Relaxed structures: Pmc21 InGaN2(100) [wurtzite (11-20)] on Amm2 BaTiO3(010)

2 cells of InGaN2(100) on 3 of BaTiO3(010), with [001] along [001]; the film is strained by +4.3% and +1.9% in the plane and −1.8% along its normal. The learned potential PET-MAD placed the film on the substrate, for up to three pairs of terminations. DFT then relaxed up to 6 Å on each side of the interface, with the rest of the substrate held and the rest of the film rigid, and the same atoms of each slab alone.

The interface (21 Ba, 28 Ga, 28 In, 56 N, 63 O and 21 Ti atoms), relaxed in r2SCAN+rVV10:
217
Lattice="0 5.6833 0 -11.9147 0 0 0 0 56" pbc="T T F"
O -9.931 1.417 7.05
O -5.96 1.417 7.05
O -1.988 1.417 7.05
Ba -11.912 0.006 8.11
Ba -7.94 0.006 8.11
Ba -3.968 0.006 8.11
O -7.948 3.015 8.207
O -3.977 3.015 8.207
O -0.005 3.015 8.207
Ti -9.919 2.628 8.293
Ti -5.948 2.628 8.293
Ti -1.976 2.628 8.293
O -9.932 4.432 9.593
O -5.961 4.432 9.593
O -1.989 4.432 9.593
O -9.928 1.513 9.713
O -5.957 1.513 9.713
O -1.985 1.513 9.713
O -7.946 0.065 11.042
O -3.975 0.065 11.042
O -0.003 0.065 11.042
Ti -9.923 5.599 11.039
Ti -5.951 5.599 11.039
Ti -1.98 5.599 11.039
Ba -11.912 2.854 11.092
Ba -7.94 2.854 11.092
Ba -3.969 2.854 11.092
O -9.929 1.513 12.502
O -5.957 1.513 12.502
O -1.986 1.513 12.502
O -9.929 4.354 12.456
O -5.957 4.354 12.456
O -1.986 4.354 12.456
Ba -7.943 0.007 13.896
Ba -3.972 0.007 13.896
Ba 0 0.007 13.896
Ti -9.929 2.783 13.896
Ti -5.957 2.783 13.896
Ti -1.986 2.783 13.896
O -7.943 2.919 13.896
O -3.972 2.919 13.896
O 0 2.919 13.896
O -9.929 1.513 15.29
O -5.957 1.513 15.29
O -1.986 1.513 15.29
O -9.929 4.354 15.337
O -5.957 4.354 15.337
O -1.986 4.354 15.337
O -7.943 0.078 16.731
O -3.972 0.078 16.731
O 0 0.078 16.731
Ba -7.943 2.849 16.731
Ba -3.972 2.849 16.731
Ba 0 2.849 16.731
Ti -9.929 5.625 16.731
Ti -5.957 5.625 16.731
Ti -1.986 5.625 16.731
O -9.929 4.354 18.125
O -5.957 4.354 18.125
O -1.986 4.354 18.125
O -9.929 1.513 18.171
O -5.957 1.513 18.171
O -1.986 1.513 18.171
Ba -7.943 0.007 19.565
Ba -3.972 0.007 19.565
Ba 0 0.007 19.565
Ti -9.929 2.783 19.565
Ti -5.957 2.783 19.565
Ti -1.986 2.783 19.565
O -7.943 2.919 19.565
O -3.972 2.919 19.565
O 0 2.919 19.565
O -9.933 1.533 20.937
O -5.971 1.478 20.973
O -1.982 1.534 20.955
O -5.972 4.335 20.954
O -1.986 4.357 21.022
O -9.944 4.363 21.086
Ti -5.911 0.004 22.311
Ba -7.999 2.841 22.335
Ba -3.885 2.837 22.34
O -7.986 0.055 22.445
O -4.013 0.061 22.375
O -0.019 0.064 22.413
Ba -11.903 2.858 22.444
Ti -9.905 5.629 22.527
Ti -1.893 5.59 22.453
O -5.952 4.176 23.65
O -5.975 1.28 23.835
O -10.063 1.586 23.826
O -1.991 4.392 23.83
O -1.893 1.502 23.922
O -9.954 4.411 23.965
O -7.891 2.806 25.022
O -4.021 2.807 25.033
Ti -5.881 2.888 24.96
Ba -4.057 5.557 25.139
Ba -7.759 5.607 25.286
Ba -0.012 0.025 25.437
Ti -2.148 2.55 25.43
Ti -9.634 2.729 25.357
O -0.391 3.106 25.946
O -9.521 1.263 26.358
O -6.069 4.01 26.373
O -2.389 1.237 26.608
N -9.809 3.973 27.331
N -5.286 1.301 27.563
N -3.53 4.197 27.676
Ga -11.502 2.961 27.795
N -11.534 1.069 27.881
Ga -5.226 3.232 27.882
Ga -9.861 0.223 27.952
Ga -3.601 0.424 28.022
In -8.562 3.157 29.083
In -6.486 0.363 29.153
N -8.618 0.905 29.284
In -2.566 3.212 29.308
N -6.456 3.811 29.315
In -0.673 0.269 29.444
N -0.477 3.756 29.353
N -2.677 1.035 29.555
N -5.473 1.163 30.925
N -9.632 3.967 30.851
Ga -9.554 0.3 30.971
Ga -3.694 0.328 31.049
N -11.329 1.141 31.006
Ga -11.433 3.127 30.975
Ga -5.539 3.168 30.967
N -3.751 4.017 30.968
In -6.529 0.303 32.6
In -0.572 0.303 32.6
N -8.633 0.927 32.599
N -2.676 0.927 32.599
In -8.573 3.154 32.597
In -2.616 3.154 32.597
N -6.472 3.763 32.598
N -0.514 3.763 32.598
Ga -9.58 0.319 34.239
Ga -3.622 0.319 34.239
N -11.369 1.155 34.24
N -5.411 1.155 34.24
Ga -11.477 3.152 34.239
Ga -5.52 3.152 34.239
N -9.69 3.998 34.238
N -3.732 3.998 34.238
In -6.529 0.303 35.881
In -0.572 0.303 35.881
N -8.633 0.927 35.88
N -2.676 0.927 35.88
In -8.573 3.154 35.879
In -2.616 3.154 35.879
N -6.472 3.763 35.879
N -0.514 3.763 35.879
Ga -9.58 0.319 37.521
Ga -3.622 0.319 37.521
N -11.369 1.155 37.522
N -5.411 1.155 37.522
Ga -11.477 3.152 37.521
Ga -5.52 3.152 37.521
N -9.69 3.998 37.52
N -3.732 3.998 37.52
In -6.529 0.303 39.163
In -0.572 0.303 39.163
N -8.633 0.927 39.162
N -2.676 0.927 39.162
In -8.573 3.154 39.16
In -2.616 3.154 39.16
N -6.472 3.763 39.161
N -0.514 3.763 39.161
Ga -9.58 0.319 40.803
Ga -3.622 0.319 40.803
N -11.369 1.155 40.804
N -5.411 1.155 40.804
Ga -11.477 3.152 40.802
Ga -5.52 3.152 40.802
N -9.69 3.998 40.801
N -3.732 3.998 40.801
In -6.529 0.303 42.445
In -0.572 0.303 42.445
N -8.633 0.927 42.444
N -2.676 0.927 42.444
In -8.573 3.154 42.442
In -2.616 3.154 42.442
N -6.472 3.763 42.443
N -0.514 3.763 42.443
Ga -9.58 0.319 44.084
Ga -3.622 0.319 44.084
N -11.369 1.155 44.085
N -5.411 1.155 44.085
Ga -11.477 3.152 44.084
Ga -5.52 3.152 44.084
N -9.69 3.998 44.083
N -3.732 3.998 44.083
In -6.527 0.306 45.711
In -0.57 0.306 45.711
N -8.637 0.923 45.714
N -2.68 0.923 45.714
In -8.571 3.15 45.706
In -2.613 3.15 45.706
N -6.461 3.763 45.712
N -0.504 3.763 45.712
Ga -9.579 0.323 47.393
Ga -3.622 0.323 47.393
N -11.362 1.163 47.407
N -5.404 1.163 47.407
Ga -11.476 3.165 47.391
Ga -5.518 3.165 47.391
N -9.693 4.004 47.405
N -3.735 4.004 47.405
In -6.683 0.184 48.83
In -0.725 0.184 48.83
In -8.416 3.025 48.826
In -2.459 3.025 48.826
N -8.612 0.973 48.936
N -2.655 0.973 48.936
N -6.488 3.816 48.929
N -0.53 3.816 48.929

The strained slab of Pmc21 InGaN2(100) [wurtzite (11-20)] alone (28 Ga, 28 In and 56 N atoms), relaxed in r2SCAN+rVV10:
112
Lattice="0 5.6833 0 -11.9147 0 0 0 0 34.56" pbc="T T F"
N -11.352 1.226 6.666
N -5.394 1.226 6.666
N -9.721 4.068 6.665
N -3.764 4.068 6.665
Ga -9.828 0.205 6.962
Ga -3.871 0.205 6.962
Ga -11.245 3.047 6.962
Ga -5.287 3.047 6.962
In -6.572 0.317 8.204
In -0.614 0.317 8.204
In -8.543 3.159 8.202
In -2.586 3.159 8.202
N -8.636 0.946 8.31
N -2.679 0.946 8.31
N -6.479 3.787 8.31
N -0.521 3.787 8.31
N -11.392 1.141 9.914
N -5.435 1.141 9.914
N -9.681 3.985 9.912
N -3.723 3.985 9.912
Ga -9.604 0.304 9.959
Ga -3.647 0.304 9.959
Ga -11.468 3.143 9.958
Ga -5.511 3.143 9.958
In -6.534 0.296 11.563
In -0.577 0.296 11.563
N -8.638 0.921 11.561
N -2.68 0.921 11.561
In -8.578 3.148 11.56
In -2.621 3.148 11.56
N -6.476 3.757 11.561
N -0.519 3.757 11.561
Ga -9.584 0.312 13.202
Ga -3.627 0.312 13.202
N -11.373 1.148 13.203
N -5.416 1.148 13.203
Ga -11.482 3.145 13.202
Ga -5.524 3.145 13.202
N -9.694 3.991 13.201
N -3.737 3.991 13.201
In -6.534 0.296 14.844
In -0.577 0.296 14.844
N -8.638 0.921 14.843
N -2.68 0.921 14.843
In -8.578 3.148 14.842
In -2.621 3.148 14.842
N -6.476 3.757 14.842
N -0.519 3.757 14.842
Ga -9.584 0.312 16.484
Ga -3.627 0.312 16.484
N -11.373 1.148 16.485
N -5.416 1.148 16.485
Ga -11.482 3.145 16.483
Ga -5.524 3.145 16.483
N -9.694 3.991 16.483
N -3.737 3.991 16.483
In -6.534 0.296 18.126
In -0.577 0.296 18.126
N -8.638 0.921 18.125
N -2.68 0.921 18.125
In -8.578 3.148 18.123
In -2.621 3.148 18.123
N -6.476 3.757 18.124
N -0.519 3.757 18.124
Ga -9.584 0.312 19.765
Ga -3.627 0.312 19.765
N -11.373 1.148 19.766
N -5.416 1.148 19.766
Ga -11.482 3.145 19.765
Ga -5.524 3.145 19.765
N -9.694 3.991 19.764
N -3.737 3.991 19.764
In -6.534 0.296 21.407
In -0.577 0.296 21.407
N -8.638 0.921 21.406
N -2.68 0.921 21.406
In -8.578 3.148 21.405
In -2.621 3.148 21.405
N -6.476 3.757 21.405
N -0.519 3.757 21.405
Ga -9.584 0.312 23.047
Ga -3.627 0.312 23.047
N -11.373 1.148 23.048
N -5.416 1.148 23.048
Ga -11.482 3.145 23.047
Ga -5.524 3.145 23.047
N -9.694 3.991 23.046
N -3.737 3.991 23.046
In -6.532 0.3 24.674
In -0.575 0.3 24.674
N -8.642 0.916 24.677
N -2.685 0.916 24.677
In -8.575 3.144 24.668
In -2.618 3.144 24.668
N -6.466 3.757 24.675
N -0.508 3.757 24.675
Ga -9.584 0.317 26.356
Ga -3.626 0.317 26.356
N -11.366 1.156 26.37
N -5.409 1.156 26.37
Ga -11.48 3.159 26.353
Ga -5.523 3.159 26.353
N -9.697 3.997 26.368
N -3.74 3.997 26.368
In -6.687 0.178 27.793
In -0.73 0.178 27.793
In -8.421 3.019 27.788
In -2.463 3.019 27.788
N -8.617 0.966 27.899
N -2.66 0.966 27.899
N -6.492 3.809 27.892
N -0.535 3.809 27.892

The interface (21 Ba, 28 Ga, 28 In, 56 N, 63 O and 21 Ti atoms), relaxed in r2SCAN+rVV10:
217
Lattice="0 5.6833 0 -11.9147 0 0 0 0 56" pbc="T T F"
O -9.931 1.417 6.766
O -5.96 1.417 6.766
O -1.988 1.417 6.766
Ba -11.912 0.006 7.826
Ba -7.94 0.006 7.826
Ba -3.968 0.006 7.826
O -7.948 3.015 7.923
O -3.977 3.015 7.923
O -0.005 3.015 7.923
Ti -9.919 2.628 8.009
Ti -5.948 2.628 8.009
Ti -1.976 2.628 8.009
O -9.932 4.432 9.309
O -5.961 4.432 9.309
O -1.989 4.432 9.309
O -9.928 1.513 9.429
O -5.957 1.513 9.429
O -1.985 1.513 9.429
O -7.946 0.065 10.758
O -3.975 0.065 10.758
O -0.003 0.065 10.758
Ba -11.912 2.854 10.809
Ba -7.94 2.854 10.809
Ba -3.969 2.854 10.809
Ti -9.923 5.599 10.755
Ti -5.951 5.599 10.755
Ti -1.98 5.599 10.755
O -9.929 1.513 12.219
O -5.957 1.513 12.219
O -1.986 1.513 12.219
O -9.929 4.354 12.172
O -5.957 4.354 12.172
O -1.986 4.354 12.172
Ba -7.943 0.007 13.613
Ba -3.972 0.007 13.613
Ba 0 0.007 13.613
Ti -9.929 2.783 13.613
Ti -5.957 2.783 13.613
Ti -1.986 2.783 13.613
O -7.943 2.919 13.613
O -3.972 2.919 13.613
O 0 2.919 13.613
O -9.929 1.513 15.006
O -5.957 1.513 15.006
O -1.986 1.513 15.006
O -9.929 4.354 15.053
O -5.957 4.354 15.053
O -1.986 4.354 15.053
O -7.943 0.078 16.447
O -3.972 0.078 16.447
O 0 0.078 16.447
Ba -7.943 2.849 16.447
Ba -3.972 2.849 16.447
Ba 0 2.849 16.447
Ti -9.929 5.625 16.447
Ti -5.957 5.625 16.447
Ti -1.986 5.625 16.447
O -9.929 4.354 17.841
O -5.957 4.354 17.841
O -1.986 4.354 17.841
O -9.929 1.513 17.887
O -5.957 1.513 17.887
O -1.986 1.513 17.887
Ba -7.943 0.007 19.281
Ba -3.972 0.007 19.281
Ba 0 0.007 19.281
Ti -9.929 2.783 19.281
Ti -5.957 2.783 19.281
Ti -1.986 2.783 19.281
O -7.943 2.919 19.281
O -3.972 2.919 19.281
O 0 2.919 19.281
O -1.995 1.512 20.638
O -9.934 1.504 20.704
O -5.965 1.518 20.662
O -9.934 4.357 20.702
O -5.978 4.348 20.758
O -1.995 4.344 20.771
Ti -9.861 0.022 22.121
O -7.988 0.084 22.132
O -4.022 0.054 22.123
O -0.046 0.071 22.133
Ba -11.896 2.857 22.059
Ba -7.921 2.867 22.071
Ba -3.974 2.883 22.081
Ti -5.88 5.619 22.155
Ti -1.915 5.625 22.165
O -2.073 1.592 23.38
O -9.934 4.237 23.419
O -5.91 1.519 23.49
O -9.957 1.309 23.647
O -6.008 4.431 23.621
O -2.001 4.482 23.652
Ti -1.909 2.717 24.779
O -7.98 2.88 24.8
O -0.035 2.887 24.774
Ti -9.88 2.987 24.775
Ti -5.943 2.709 24.855
O -4.027 3.018 24.994
Ba -7.963 5.673 25.089
Ba -4.007 0.134 25.2
Ba -11.844 5.644 25.209
O -1.857 1.382 25.98
O -9.979 4.136 26.135
O -6.157 1.536 26.194
N -9.452 1.154 27.817
N -1.448 3.967 27.843
N -7.314 4.065 27.905
In -7.429 1.948 27.952
In -1.706 1.859 28.043
N -3.645 1.009 28.114
In -9.33 4.707 28.075
In -3.377 4.644 28.289
N -0.349 0.908 29.426
Ga -10.463 1.754 29.408
N -10.619 3.749 29.486
Ga -6.467 4.62 29.535
Ga -0.471 4.59 29.458
N -6.387 0.925 29.553
Ga -4.605 1.696 29.607
N -4.704 3.697 29.606
N -1.435 3.976 31.146
N -9.614 1.139 31.16
N -3.597 1.122 31.246
In -1.478 1.737 31.151
In -7.51 1.758 31.189
N -7.434 3.982 31.195
In -9.54 4.597 31.192
In -3.547 4.592 31.257
N -6.376 0.898 32.823
N -0.419 0.898 32.823
Ga -10.544 1.733 32.822
Ga -4.587 1.733 32.822
N -10.654 3.738 32.82
N -4.697 3.738 32.82
Ga -6.484 4.584 32.821
Ga -0.527 4.584 32.821
N -9.598 1.125 34.463
N -3.64 1.125 34.463
In -7.494 1.75 34.464
In -1.536 1.75 34.464
N -7.436 3.972 34.462
N -1.479 3.972 34.462
In -9.538 4.582 34.461
In -3.581 4.582 34.461
N -6.376 0.898 36.104
N -0.419 0.898 36.104
Ga -10.544 1.733 36.103
Ga -4.587 1.733 36.103
N -10.654 3.738 36.102
N -4.697 3.738 36.102
Ga -6.484 4.584 36.103
Ga -0.527 4.584 36.103
N -9.598 1.125 37.744
N -3.64 1.125 37.744
In -7.494 1.75 37.745
In -1.536 1.75 37.745
N -7.436 3.972 37.743
N -1.479 3.972 37.743
In -9.538 4.582 37.743
In -3.581 4.582 37.743
N -6.376 0.898 39.386
N -0.419 0.898 39.386
Ga -10.544 1.733 39.385
Ga -4.587 1.733 39.385
N -10.654 3.738 39.384
N -4.697 3.738 39.384
Ga -6.484 4.584 39.384
Ga -0.527 4.584 39.384
N -9.598 1.125 41.026
N -3.64 1.125 41.026
In -7.494 1.75 41.027
In -1.536 1.75 41.027
N -7.436 3.972 41.025
N -1.479 3.972 41.025
In -9.538 4.582 41.024
In -3.581 4.582 41.024
N -6.376 0.898 42.667
N -0.419 0.898 42.667
Ga -10.544 1.733 42.666
Ga -4.587 1.733 42.666
N -10.654 3.738 42.665
N -4.697 3.738 42.665
Ga -6.484 4.584 42.666
Ga -0.527 4.584 42.666
N -9.598 1.125 44.307
N -3.64 1.125 44.307
In -7.494 1.75 44.309
In -1.536 1.75 44.309
N -7.436 3.972 44.306
N -1.479 3.972 44.306
In -9.538 4.582 44.306
In -3.581 4.582 44.306
Ga -10.563 1.742 45.907
Ga -4.605 1.742 45.907
Ga -6.471 4.584 45.907
Ga -0.514 4.584 45.907
N -6.396 0.903 45.959
N -0.438 0.903 45.959
N -10.639 3.745 45.957
N -4.681 3.745 45.957
N -9.598 1.099 47.562
N -3.641 1.099 47.562
N -7.436 3.941 47.561
N -1.479 3.941 47.561
In -7.531 1.717 47.669
In -1.574 1.717 47.669
In -9.501 4.559 47.667
In -3.544 4.559 47.667
Ga -10.784 1.822 48.912
Ga -4.827 1.822 48.912
Ga -6.248 4.663 48.911
Ga -0.29 4.663 48.911
N -6.351 0.802 49.209
N -0.394 0.802 49.209
N -10.681 3.644 49.205
N -4.723 3.644 49.205

The strained slab of Pmc21 InGaN2(100) [wurtzite (11-20)] alone (28 Ga, 28 In and 56 N atoms), relaxed in r2SCAN+rVV10:
112
Lattice="0 5.6833 0 -11.9147 0 0 0 0 34.56" pbc="T T F"
N -9.581 1.09 6.673
N -3.624 1.09 6.673
N -7.472 3.932 6.673
N -1.514 3.932 6.673
In -7.647 1.871 6.755
In -1.69 1.871 6.755
In -9.406 4.713 6.754
In -3.448 4.713 6.754
N -6.378 0.891 8.189
N -0.421 0.891 8.189
Ga -10.555 1.732 8.21
Ga -4.597 1.732 8.21
N -10.674 3.732 8.188
N -4.717 3.732 8.188
Ga -6.498 4.574 8.21
Ga -0.541 4.574 8.21
N -9.613 1.131 9.894
N -3.655 1.131 9.894
In -7.502 1.747 9.88
In -1.544 1.747 9.88
N -7.439 3.975 9.894
N -1.482 3.975 9.894
In -9.551 4.587 9.88
In -3.593 4.587 9.88
N -6.388 0.902 11.515
N -0.431 0.902 11.515
Ga -10.557 1.738 11.514
Ga -4.599 1.738 11.514
N -10.666 3.742 11.513
N -4.709 3.742 11.513
Ga -6.497 4.588 11.514
Ga -0.539 4.588 11.514
N -9.61 1.13 13.155
N -3.653 1.13 13.155
In -7.506 1.755 13.156
In -1.549 1.755 13.156
N -7.449 3.977 13.154
N -1.491 3.977 13.154
In -9.55 4.586 13.153
In -3.593 4.586 13.153
N -6.388 0.902 14.796
N -0.431 0.902 14.796
Ga -10.557 1.738 14.795
Ga -4.599 1.738 14.795
N -10.666 3.742 14.794
N -4.709 3.742 14.794
Ga -6.497 4.588 14.795
Ga -0.539 4.588 14.795
N -9.61 1.13 16.436
N -3.653 1.13 16.436
In -7.506 1.755 16.438
In -1.549 1.755 16.438
N -7.449 3.977 16.436
N -1.491 3.977 16.436
In -9.55 4.586 16.435
In -3.593 4.586 16.435
N -6.388 0.902 18.078
N -0.431 0.902 18.078
Ga -10.557 1.738 18.077
Ga -4.599 1.738 18.077
N -10.666 3.742 18.076
N -4.709 3.742 18.076
Ga -6.497 4.588 18.077
Ga -0.539 4.588 18.077
N -9.61 1.13 19.718
N -3.653 1.13 19.718
In -7.506 1.755 19.719
In -1.549 1.755 19.719
N -7.449 3.977 19.717
N -1.491 3.977 19.717
In -9.55 4.586 19.717
In -3.593 4.586 19.717
N -6.388 0.902 21.36
N -0.431 0.902 21.36
Ga -10.557 1.738 21.359
Ga -4.599 1.738 21.359
N -10.666 3.742 21.358
N -4.709 3.742 21.358
Ga -6.497 4.588 21.358
Ga -0.539 4.588 21.358
N -9.61 1.13 23
N -3.653 1.13 23
In -7.506 1.755 23.001
In -1.549 1.755 23.001
N -7.449 3.977 22.999
N -1.491 3.977 22.999
In -9.55 4.586 22.998
In -3.593 4.586 22.998
Ga -10.575 1.746 24.6
Ga -4.618 1.746 24.6
N -10.651 3.75 24.65
N -4.694 3.75 24.65
Ga -6.484 4.589 24.6
Ga -0.526 4.589 24.6
N -6.408 0.907 24.651
N -0.451 0.907 24.651
N -9.611 1.104 26.254
N -3.653 1.104 26.254
N -7.449 3.945 26.253
N -1.492 3.945 26.253
In -7.544 1.722 26.362
In -1.586 1.722 26.362
In -9.513 4.563 26.359
In -3.556 4.563 26.359
Ga -10.796 1.827 27.604
Ga -4.839 1.827 27.604
Ga -6.26 4.668 27.603
Ga -0.303 4.668 27.603
N -6.364 0.807 27.901
N -0.406 0.807 27.901
N -10.693 3.649 27.898
N -4.736 3.649 27.898
